Relaxed structures from a DFT study of B on C's site in SiC (P63mc)

They can include metastable forms and reference structures, such as a clean host or a free molecule. Learned potentials proposed many of the starting structures, and made any amorphous part.

A periodic cell (BC199Si200, charge +1, net moment 2 μB), relaxed in r2SCAN:
400
Lattice="15.3893 0 0 -7.6947 13.3275 0 0 0 20.1545" pbc="T T T"
B 0 0 1.854
C 3.095 0.005 1.885
C 6.16 0.003 1.886
C 9.229 0.003 1.886
C 12.294 0.005 1.885
C 1.551 2.678 1.885
C 4.619 2.667 1.889
C 7.694 2.667 1.888
C 10.77 2.667 1.889
C 13.837 2.678 1.885
C 0 5.333 1.888
C 3.082 5.334 1.886
C 6.156 5.331 1.888
C 9.233 5.331 1.888
C 12.306 5.334 1.886
C -1.539 7.997 1.888
C 1.539 7.997 1.888
C 4.617 7.991 1.886
C 7.694 7.994 1.889
C 10.772 7.991 1.886
C 6.151 10.645 1.885
C 9.238 10.645 1.885
C -3.077 10.661 1.888
C 0 10.662 1.888
C 3.076 10.661 1.888
Si 3.084 1.781 2.527
Si 6.158 1.779 2.521
Si 9.231 1.779 2.521
Si 12.305 1.781 2.527
Si 4.619 4.443 2.521
Si 7.694 4.443 2.52
Si 10.769 4.444 2.521
Si -1.542 4.459 2.526
Si 1.541 4.459 2.526
Si -3.074 7.11 2.523
Si 0 7.112 2.521
Si 3.074 7.11 2.523
Si 6.156 7.105 2.521
Si 9.233 7.105 2.521
Si -4.604 9.764 2.526
Si -1.536 9.772 2.521
Si 1.535 9.772 2.521
Si 4.604 9.764 2.526
Si 7.694 9.767 2.527
Si -3.063 12.433 2.526
Si 0 12.435 2.523
Si 3.062 12.433 2.526
Si 0 1.84 2.563
Si -6.102 12.408 2.563
Si 6.101 12.408 2.563
C 0 1.798 4.441
C 3.078 1.777 4.421
C 6.156 1.778 4.416
C 9.233 1.778 4.416
C 12.311 1.777 4.421
C -1.54 4.446 4.417
C 1.54 4.446 4.417
C 4.617 4.443 4.416
C 7.694 4.443 4.415
C 10.772 4.443 4.416
C -3.078 7.108 4.416
C 0 7.109 4.415
C 3.077 7.108 4.416
C 6.156 7.108 4.416
C 9.233 7.108 4.416
C -4.615 9.771 4.417
C -1.539 9.773 4.415
C 1.538 9.773 4.415
C 4.614 9.771 4.417
C 7.694 9.773 4.421
C -6.138 12.429 4.441
C -3.075 12.439 4.417
C 0 12.439 4.416
C 3.074 12.439 4.417
C 6.138 12.429 4.441
Si 0 0 5.043
Si 6.158 0.003 5.044
Si 9.231 0.003 5.044
Si 4.62 2.667 5.044
Si 7.694 2.667 5.042
Si 10.769 2.667 5.044
Si 0 5.333 5.045
Si 3.082 5.332 5.044
Si 6.157 5.33 5.042
Si 9.232 5.33 5.042
Si 12.307 5.332 5.044
Si -1.539 7.997 5.043
Si 1.539 7.997 5.043
Si 4.618 7.993 5.044
Si 7.694 7.993 5.044
Si 10.771 7.993 5.044
Si -3.077 10.661 5.045
Si 0 10.662 5.043
Si 3.076 10.661 5.045
Si 3.087 0.004 5.056
Si 12.302 0.004 5.056
Si 1.546 2.672 5.056
Si 13.842 2.672 5.056
Si 6.154 10.652 5.056
Si 9.235 10.652 5.056
C 0 0 6.928
C 3.081 0.002 6.936
C 6.156 0.001 6.929
C 9.233 0.001 6.929
C 12.308 0.002 6.936
C 1.542 2.668 6.936
C 4.618 2.666 6.93
C 7.694 2.666 6.929
C 10.771 2.666 6.93
C 13.847 2.668 6.936
C -3.079 5.332 6.929
C 0 5.332 6.93
C 3.078 5.332 6.929
C 6.156 5.331 6.929
C 9.233 5.331 6.929
C -4.617 7.996 6.929
C -1.539 7.997 6.929
C 1.539 7.997 6.929
C 4.617 7.996 6.929
C 7.694 7.995 6.93
C -3.078 10.662 6.93
C 0 10.662 6.929
C 3.077 10.662 6.93
C 6.155 10.658 6.936
C 9.234 10.658 6.936
Si 1.54 0.89 7.565
Si 4.62 0.891 7.565
Si 7.694 0.89 7.562
Si 10.769 0.891 7.565
Si 13.848 0.89 7.565
Si 0 3.556 7.564
Si 3.081 3.556 7.565
Si 6.157 3.555 7.562
Si 9.232 3.555 7.562
Si 12.307 3.556 7.565
Si -1.54 6.22 7.561
Si 1.539 6.22 7.561
Si 4.618 6.219 7.562
Si 7.694 6.218 7.562
Si 10.771 6.219 7.562
Si -3.078 8.884 7.561
Si 0 8.885 7.561
Si 3.077 8.884 7.561
Si 6.156 8.881 7.565
Si 9.233 8.881 7.565
Si -4.615 11.55 7.564
Si 4.615 11.55 7.564
Si 7.694 11.549 7.565
Si -1.538 11.551 7.561
Si 1.538 11.551 7.561
C 1.539 0.889 9.456
C 4.618 0.89 9.456
C 7.694 0.889 9.455
C 10.771 0.89 9.457
C 13.85 0.889 9.456
C 0 3.555 9.456
C 3.079 3.555 9.457
C 6.156 3.555 9.455
C 9.233 3.555 9.455
C 12.31 3.555 9.457
C -1.54 6.22 9.454
C 1.539 6.22 9.454
C 4.617 6.219 9.455
C 7.694 6.219 9.455
C 10.772 6.219 9.455
C -3.078 8.885 9.454
C 0 8.885 9.454
C 3.078 8.885 9.454
C 6.156 8.884 9.456
C 9.233 8.884 9.456
C -4.616 11.55 9.456
C -1.539 11.551 9.454
C 1.538 11.551 9.454
C 4.616 11.55 9.456
C 7.694 11.551 9.456
Si 0 0 10.079
Si 3.079 0 10.079
Si 6.156 0 10.079
Si 9.232 0 10.079
Si 12.31 0 10.079
Si -1.54 2.667 10.079
Si 1.539 2.667 10.079
Si 4.618 2.666 10.08
Si 7.694 2.666 10.079
Si 10.771 2.666 10.08
Si -3.079 5.332 10.079
Si 0 5.332 10.078
Si 3.078 5.332 10.079
Si 6.156 5.331 10.079
Si 9.233 5.331 10.079
Si -4.617 7.996 10.079
Si -1.539 7.997 10.078
Si 1.539 7.997 10.078
Si 4.616 7.996 10.079
Si 7.694 7.995 10.08
Si -6.155 10.661 10.079
Si -3.077 10.662 10.078
Si 0 10.662 10.078
Si 3.077 10.662 10.078
Si 6.155 10.661 10.079
C 0 0 11.965
C 3.078 0 11.965
C 6.156 0 11.966
C 9.233 0 11.966
C 12.31 0 11.965
C -1.54 2.666 11.965
C 1.539 2.666 11.965
C 4.617 2.666 11.967
C 7.694 2.666 11.967
C 10.771 2.666 11.967
C -3.079 5.332 11.966
C 0 5.332 11.965
C 3.078 5.332 11.966
C 6.156 5.331 11.967
C 9.233 5.331 11.967
C -4.617 7.996 11.966
C -1.539 7.997 11.966
C 1.539 7.997 11.966
C 4.616 7.996 11.966
C 7.694 7.996 11.967
C -6.156 10.661 11.965
C -3.077 10.662 11.965
C 0 10.662 11.966
C 3.077 10.662 11.965
C 6.155 10.661 11.965
Si 0 1.778 12.593
Si 3.078 1.778 12.595
Si 6.156 1.777 12.597
Si 9.233 1.777 12.597
Si 12.31 1.778 12.595
Si -1.539 4.444 12.594
Si 1.539 4.444 12.594
Si 4.617 4.443 12.597
Si 7.694 4.443 12.597
Si 10.772 4.443 12.597
Si -3.078 7.108 12.596
Si 0 7.109 12.596
Si 3.077 7.108 12.596
Si 6.155 7.108 12.597
Si 9.234 7.108 12.597
Si -4.616 9.773 12.594
Si -1.539 9.773 12.596
Si 1.538 9.773 12.596
Si 4.615 9.773 12.594
Si 7.694 9.773 12.595
Si -6.155 12.439 12.593
Si -3.077 12.438 12.594
Si 0 12.439 12.596
Si 3.076 12.438 12.594
Si 6.155 12.439 12.593
C 0 1.778 14.487
C 3.078 1.778 14.489
C 6.156 1.777 14.492
C 9.233 1.777 14.492
C 12.311 1.778 14.489
C -1.539 4.445 14.488
C 1.539 4.445 14.488
C 4.617 4.443 14.492
C 7.694 4.443 14.492
C 10.772 4.443 14.492
C -3.078 7.108 14.491
C 0 7.109 14.491
C 3.077 7.108 14.491
C 6.155 7.108 14.492
C 9.234 7.108 14.492
C -4.615 9.773 14.488
C -1.539 9.773 14.491
C 1.538 9.773 14.491
C 4.614 9.773 14.488
C 7.694 9.773 14.489
C -6.155 12.439 14.487
C -3.076 12.438 14.488
C 0 12.439 14.491
C 3.076 12.438 14.488
C 6.154 12.439 14.487
Si 0 0 15.105
Si 3.08 -0.001 15.106
Si 6.156 0 15.112
Si 9.233 0 15.112
Si 12.309 -0.001 15.106
Si -1.539 2.668 15.106
Si 1.539 2.668 15.106
Si 4.617 2.666 15.112
Si 7.694 2.666 15.113
Si 10.772 2.666 15.112
Si -3.078 5.332 15.112
Si 0 5.332 15.112
Si 3.078 5.332 15.112
Si 6.156 5.331 15.113
Si 9.233 5.331 15.113
Si -4.617 7.996 15.112
Si -1.539 7.997 15.113
Si 1.539 7.997 15.113
Si 4.616 7.996 15.112
Si 7.694 7.997 15.112
Si -6.154 10.661 15.106
Si -3.077 10.662 15.112
Si 0 10.662 15.113
Si 3.077 10.662 15.112
Si 6.153 10.661 15.106
C 0 0 16.993
C 6.156 0 17.003
C 9.233 0 17.003
C -1.54 2.671 16.993
C 1.539 2.671 16.993
C 4.617 2.666 17.003
C 7.694 2.666 17.004
C 10.772 2.666 17.003
C -3.078 5.332 17.003
C 0 5.332 17.003
C 3.078 5.332 17.003
C 6.156 5.331 17.004
C 9.233 5.331 17.004
C -4.616 7.996 17.003
C -1.539 7.997 17.004
C 1.538 7.997 17.004
C 4.616 7.996 17.003
C 7.694 7.996 17.003
C -6.152 10.659 16.993
C -3.077 10.662 17.003
C 0 10.662 17.004
C 3.077 10.662 17.003
C 6.151 10.659 16.993
C -4.612 13.325 16.993
C 4.612 13.325 16.993
Si 1.546 0.893 17.61
Si 4.617 0.889 17.629
Si 7.694 0.889 17.631
Si 10.771 0.889 17.629
Si 13.842 0.893 17.61
Si 0 3.555 17.626
Si 3.078 3.555 17.629
Si 6.156 3.554 17.632
Si 9.233 3.554 17.632
Si 12.311 3.555 17.629
Si -1.539 6.22 17.631
Si 1.539 6.22 17.631
Si 4.617 6.219 17.631
Si 7.694 6.22 17.632
Si 10.772 6.219 17.631
Si -3.078 8.885 17.631
Si 0 8.885 17.632
Si 3.077 8.885 17.631
Si 6.155 8.884 17.629
Si 9.234 8.884 17.629
Si 7.694 11.542 17.61
Si -4.617 11.55 17.626
Si -1.539 11.55 17.631
Si 1.538 11.55 17.631
Si 4.616 11.55 17.626
C 1.556 0.898 19.494
C 4.618 0.889 19.528
C 7.694 0.889 19.529
C 10.771 0.889 19.528
C 13.833 0.898 19.494
C 0 3.554 19.527
C 3.078 3.556 19.528
C 6.155 3.554 19.53
C 9.233 3.554 19.53
C 12.311 3.556 19.528
C -1.539 6.22 19.53
C 1.538 6.22 19.53
C 4.617 6.22 19.529
C 7.694 6.22 19.53
C 10.772 6.219 19.529
C -3.078 8.885 19.53
C 0 8.885 19.53
C 3.077 8.885 19.53
C 6.155 8.884 19.528
C 9.234 8.884 19.528
C 7.694 11.531 19.494
C -4.617 11.551 19.527
C -1.539 11.55 19.53
C 1.539 11.55 19.53
C 4.617 11.551 19.527
Si 0 0 20.084
Si 3.075 0 20.144
Si 6.156 -0.001 20.149
Si 9.233 -0.001 20.149
Si 12.314 0 20.144
Si -1.538 2.664 20.144
Si 1.537 2.664 20.144
Si -3.078 5.332 20.149
Si 0 5.332 20.149
Si 3.077 5.332 20.149
Si -4.616 7.997 20.149
Si 4.615 7.997 20.149
Si -6.157 10.664 20.144
Si -3.078 10.662 20.149
Si 3.077 10.662 20.149
Si 6.157 10.664 20.144
Si 4.616 2.665 20.151
Si 7.694 2.665 20.152
Si 10.773 2.665 20.151
Si 6.155 5.331 20.152
Si 9.234 5.331 20.152
Si -1.539 7.997 20.15
Si 1.538 7.997 20.15
Si 7.694 7.998 20.151
Si 0 10.662 20.15

A periodic cell (BC199Si200, net moment 1 μB), relaxed in r2SCAN:
400
Lattice="15.3893 0 0 -7.6947 13.3275 0 0 0 20.1545" pbc="T T T"
Si 3.075 0 -0.001
Si 6.154 0 -0.002
Si 1.54 2.667 -0.002
Si 4.618 2.664 -0.001
Si 0.001 5.333 -0.001
Si 3.079 5.333 -0.001
Si -4.618 7.996 -0.001
Si -1.541 7.996 -0.002
Si 1.538 8.001 -0.001
Si 7.694 7.996 -0.002
Si -6.157 10.662 -0.001
Si -3.08 10.662 0
Si -0.001 10.664 -0.002
C 0.009 0.003 1.888
C 3.065 0 1.888
C 12.348 0.007 1.889
C -1.53 2.671 1.889
C 1.542 2.669 1.888
C 4.616 2.666 1.889
C 7.691 2.659 1.886
C 10.791 2.679 1.888
C -3.073 5.334 1.888
C 0.003 5.334 1.889
C 3.079 5.334 1.889
C 6.154 5.329 1.887
C 9.235 5.328 1.889
C -1.545 7.989 1.888
C 1.539 8.001 1.89
C 4.616 7.996 1.888
C 7.694 7.995 1.889
C 10.77 7.993 1.889
C -0.022 10.636 1.889
C -3.087 10.658 1.89
C 3.077 10.661 1.887
C 6.157 10.664 1.89
C 9.231 10.661 1.889
C -1.583 13.324 1.889
B 1.517 13.297 1.867
Si 0.006 1.779 2.519
Si 3.077 1.776 2.519
Si 6.151 1.767 2.523
Si 12.327 1.782 2.523
Si -1.534 4.446 2.52
Si 1.54 4.445 2.519
Si 4.615 4.441 2.52
Si 7.698 4.446 2.524
Si 10.781 4.452 2.522
Si -3.08 7.107 2.521
Si -0.001 7.111 2.52
Si 3.075 7.111 2.52
Si 6.159 7.109 2.522
Si 9.233 7.107 2.52
Si -4.622 9.771 2.52
Si -1.552 9.763 2.521
Si 1.531 9.783 2.523
Si 4.623 9.776 2.524
Si 7.695 9.773 2.52
Si -6.157 12.439 2.52
Si -3.099 12.437 2.52
Si -0.053 12.424 2.54
Si 6.174 12.443 2.521
Si 9.261 1.821 2.558
Si 3.137 12.452 2.553
C 0.002 1.778 4.416
C 3.077 1.776 4.416
C 6.155 1.773 4.42
C 9.239 1.793 4.438
C 12.316 1.778 4.42
C -1.537 4.444 4.416
C 1.539 4.443 4.415
C 4.616 4.442 4.416
C 7.694 4.442 4.416
C 10.775 4.444 4.417
C -3.08 7.107 4.416
C -0.001 7.11 4.416
C 3.077 7.109 4.416
C 6.155 7.107 4.416
C 9.232 7.106 4.415
C -4.62 9.771 4.416
C -1.545 9.769 4.418
C 1.537 9.779 4.42
C 4.618 9.773 4.417
C 7.694 9.772 4.416
C -6.157 12.438 4.417
C -3.086 12.437 4.418
C -0.023 12.429 4.443
C 3.098 12.436 4.441
C 6.161 12.44 4.418
Si 0.002 0.001 5.041
Si 3.075 -0.001 5.041
Si -1.535 2.667 5.041
Si 1.54 2.666 5.039
Si 4.616 2.664 5.04
Si 7.689 2.665 5.048
Si -3.075 5.331 5.041
Si 0.001 5.333 5.039
Si 3.077 5.332 5.039
Si 6.153 5.33 5.04
Si 9.234 5.33 5.041
Si -1.541 7.995 5.041
Si 1.537 8 5.039
Si 4.615 7.996 5.04
Si 7.694 7.996 5.04
Si 10.771 7.995 5.04
Si -3.082 10.66 5.04
Si -0.009 10.659 5.049
Si 3.078 10.66 5.047
Si 6.156 10.663 5.041
Si 9.232 10.661 5.04
Si 1.533 13.32 5.033
Si 12.32 0.002 5.053
Si 10.781 2.669 5.052
Si -1.548 13.322 5.05
C 0.001 0.001 6.93
C 3.076 0 6.93
C 6.149 0.001 6.937
C 9.233 -0.001 6.927
C 12.316 0.003 6.938
C -1.537 2.667 6.93
C 1.539 2.666 6.929
C 4.615 2.666 6.929
C 7.692 2.666 6.933
C 10.776 2.667 6.936
C -3.077 5.331 6.93
C 0 5.332 6.928
C 3.078 5.332 6.928
C 6.155 5.33 6.928
C 9.233 5.33 6.929
C -1.54 7.995 6.93
C 1.538 7.997 6.929
C 4.616 7.996 6.928
C 7.694 7.996 6.928
C 10.771 7.996 6.928
C -6.157 10.662 6.929
C -3.08 10.661 6.929
C -0.003 10.658 6.936
C 3.078 10.66 6.934
C 6.156 10.662 6.929
Si 1.539 0.889 7.56
Si 4.614 0.889 7.563
Si 7.693 0.886 7.561
Si 10.772 0.887 7.561
Si 13.853 0.891 7.564
Si 0.001 3.555 7.56
Si 3.077 3.555 7.559
Si 6.153 3.554 7.562
Si 9.234 3.553 7.561
Si 12.315 3.555 7.563
Si -1.539 6.219 7.56
Si 1.539 6.22 7.559
Si 4.616 6.219 7.559
Si 7.694 6.219 7.559
Si 10.773 6.219 7.559
Si -3.079 8.884 7.559
Si -0.001 8.883 7.562
Si 3.077 8.884 7.561
Si 6.155 8.885 7.559
Si 9.233 8.885 7.559
Si -1.541 11.549 7.562
Si 1.537 11.549 7.56
Si -4.618 11.551 7.56
Si 4.617 11.551 7.562
Si 7.695 11.551 7.56
C 1.538 0.889 9.455
C 4.614 0.89 9.457
C 7.694 0.888 9.455
C 10.772 0.888 9.455
C 13.852 0.89 9.457
C 0.001 3.555 9.455
C 3.077 3.555 9.454
C 6.154 3.554 9.455
C 9.233 3.554 9.455
C 12.313 3.554 9.457
C -1.539 6.219 9.455
C 1.539 6.219 9.454
C 4.616 6.219 9.454
C 7.694 6.219 9.454
C 10.772 6.219 9.454
C -3.079 8.884 9.454
C -0.001 8.883 9.457
C 3.077 8.884 9.456
C 6.155 8.885 9.454
C 9.233 8.885 9.454
C -1.541 11.55 9.456
C -4.618 11.551 9.455
C 1.538 11.55 9.455
C 4.617 11.55 9.456
C 7.694 11.551 9.455
Si 0 0.001 10.078
Si 3.076 0 10.078
Si 6.154 0 10.077
Si 9.233 0 10.077
Si 12.312 0 10.077
Si -1.538 2.666 10.079
Si 1.539 2.666 10.078
Si 4.615 2.666 10.079
Si 7.694 2.665 10.077
Si 10.773 2.665 10.077
Si -3.078 5.331 10.078
Si 0 5.331 10.078
Si 3.077 5.331 10.078
Si 6.155 5.331 10.077
Si 9.233 5.331 10.077
Si -4.617 7.996 10.077
Si -1.54 7.996 10.078
Si 1.538 7.996 10.078
Si 4.617 7.996 10.077
Si 7.694 7.996 10.077
Si -6.156 10.662 10.077
Si -3.079 10.662 10.077
Si -0.001 10.661 10.077
Si 3.077 10.662 10.077
Si 6.156 10.662 10.077
C 0 0 11.966
C 3.077 0 11.966
C 6.154 0 11.965
C 9.233 0 11.965
C 12.312 0 11.965
C -1.538 2.666 11.967
C 1.539 2.666 11.967
C 4.616 2.666 11.967
C 7.694 2.666 11.965
C 10.773 2.666 11.965
C -3.078 5.332 11.966
C 0 5.331 11.967
C 3.078 5.331 11.966
C 6.155 5.332 11.966
C 9.233 5.332 11.965
C -4.618 7.996 11.966
C -1.54 7.996 11.966
C 1.539 7.996 11.967
C 4.617 7.996 11.966
C 7.694 7.996 11.966
C -6.156 10.662 11.966
C -3.079 10.661 11.965
C -0.001 10.661 11.965
C 3.078 10.662 11.965
C 6.156 10.662 11.965
Si 0 1.777 12.597
Si 3.077 1.777 12.597
Si 6.155 1.777 12.595
Si 9.233 1.777 12.594
Si 12.312 1.777 12.595
Si -1.539 4.443 12.597
Si 1.539 4.443 12.597
Si 4.616 4.443 12.597
Si 7.694 4.443 12.595
Si 10.772 4.443 12.595
Si -3.079 7.108 12.597
Si -0.001 7.108 12.597
Si 3.078 7.108 12.597
Si 6.155 7.108 12.597
Si 9.233 7.108 12.596
Si -4.618 9.773 12.597
Si -1.541 9.773 12.595
Si 1.538 9.773 12.595
Si 4.617 9.773 12.595
Si 7.694 9.773 12.597
Si -6.156 12.439 12.597
Si -3.079 12.438 12.595
Si -0.001 12.439 12.594
Si 3.078 12.439 12.594
Si 6.156 12.439 12.595
C 0 1.777 14.492
C 3.077 1.777 14.492
C 6.155 1.777 14.489
C 9.233 1.778 14.487
C 12.312 1.778 14.489
C -1.539 4.443 14.492
C 1.539 4.443 14.492
C 4.616 4.443 14.492
C 7.694 4.444 14.489
C 10.772 4.445 14.489
C -3.079 7.108 14.492
C -0.001 7.108 14.492
C 3.078 7.108 14.492
C 6.155 7.108 14.492
C 9.233 7.108 14.492
C -4.618 9.773 14.492
C -1.542 9.773 14.489
C 1.538 9.774 14.49
C 4.618 9.773 14.489
C 7.694 9.773 14.492
C -6.156 12.439 14.492
C -3.08 12.438 14.489
C -0.001 12.439 14.487
C 3.078 12.439 14.487
C 6.157 12.438 14.489
Si 0 0 15.114
Si 3.077 0 15.114
Si 9.233 0 15.109
Si 12.313 -0.001 15.109
Si -1.539 2.666 15.114
Si 1.539 2.666 15.115
Si 4.617 2.665 15.114
Si 7.695 2.667 15.109
Si 10.772 2.668 15.109
Si -3.078 5.332 15.114
Si 0 5.332 15.115
Si 3.078 5.332 15.115
Si 6.156 5.331 15.114
Si 9.233 5.331 15.114
Si -4.618 7.997 15.115
Si -1.54 7.997 15.114
Si 1.539 7.997 15.114
Si 4.617 7.997 15.114
Si 7.694 7.997 15.115
Si -6.156 10.662 15.115
Si -3.079 10.662 15.114
Si -0.003 10.661 15.109
Si 3.079 10.662 15.109
Si 6.156 10.662 15.114
Si -1.542 13.326 15.109
C 0.001 0 17.003
C 3.076 0 17.003
C 9.233 0 16.995
C 12.316 -0.001 16.994
C -1.538 2.666 17.003
C 1.539 2.666 17.004
C 4.617 2.666 17.003
C 7.694 2.669 16.995
C 10.773 2.67 16.995
C -3.078 5.332 17.003
C 0 5.332 17.004
C 3.078 5.332 17.004
C 6.156 5.332 17.004
C 9.233 5.331 17.003
C -4.618 7.996 17.005
C -1.54 7.996 17.003
C 1.539 7.998 17.003
C 4.617 7.997 17.004
C 7.694 7.997 17.005
C -6.157 10.662 17.005
C -3.08 10.661 17.003
C -0.005 10.66 16.994
C 3.081 10.661 16.995
C 6.156 10.662 17.004
C -1.544 13.325 16.994
Si 1.539 0.889 17.634
Si 4.616 0.888 17.633
Si 7.686 0.89 17.617
Si 10.779 0.892 17.619
Si 13.851 0.889 17.632
Si 0 3.555 17.634
Si 3.078 3.555 17.634
Si 6.156 3.554 17.632
Si 9.234 3.552 17.63
Si 12.312 3.554 17.632
Si -1.539 6.22 17.634
Si 1.539 6.221 17.634
Si 4.617 6.22 17.634
Si 7.695 6.219 17.634
Si 10.772 6.219 17.634
Si -3.079 8.885 17.634
Si -0.001 8.886 17.633
Si 3.078 8.887 17.633
Si 6.156 8.886 17.634
Si 9.233 8.885 17.635
Si 1.537 11.544 17.617
Si -4.618 11.551 17.634
Si -1.54 11.551 17.631
Si 4.616 11.552 17.631
Si 7.694 11.551 17.634
C 1.539 0.89 19.529
C 4.613 0.889 19.528
C 7.677 0.894 19.497
C 10.786 0.896 19.498
C 13.854 0.89 19.528
C 0.002 3.556 19.53
C 3.079 3.556 19.531
C 6.157 3.554 19.53
C 9.235 3.552 19.528
C 12.313 3.556 19.529
C -1.538 6.22 19.529
C 1.54 6.222 19.531
C 4.618 6.221 19.53
C 7.696 6.219 19.531
C 10.772 6.219 19.531
C -3.08 8.884 19.531
C -0.002 8.884 19.529
C 3.079 8.887 19.53
C 6.156 8.886 19.531
C 9.233 8.885 19.531
C 1.536 11.532 19.497
C -4.619 11.551 19.531
C -1.542 11.55 19.528
C 4.616 11.553 19.529
C 7.694 11.552 19.531
Si 9.233 0.001 20.101
Si 12.311 0.005 20.149
Si 7.697 2.657 20.146
Si 10.775 2.66 20.147
Si 3.073 10.67 20.148
Si 0.001 0.002 20.152
Si -1.537 2.667 20.152
Si -3.077 5.331 20.151
Si 6.157 5.33 20.151
Si 9.234 5.328 20.151
Si 4.617 7.999 20.151
Si 6.154 10.665 20.152
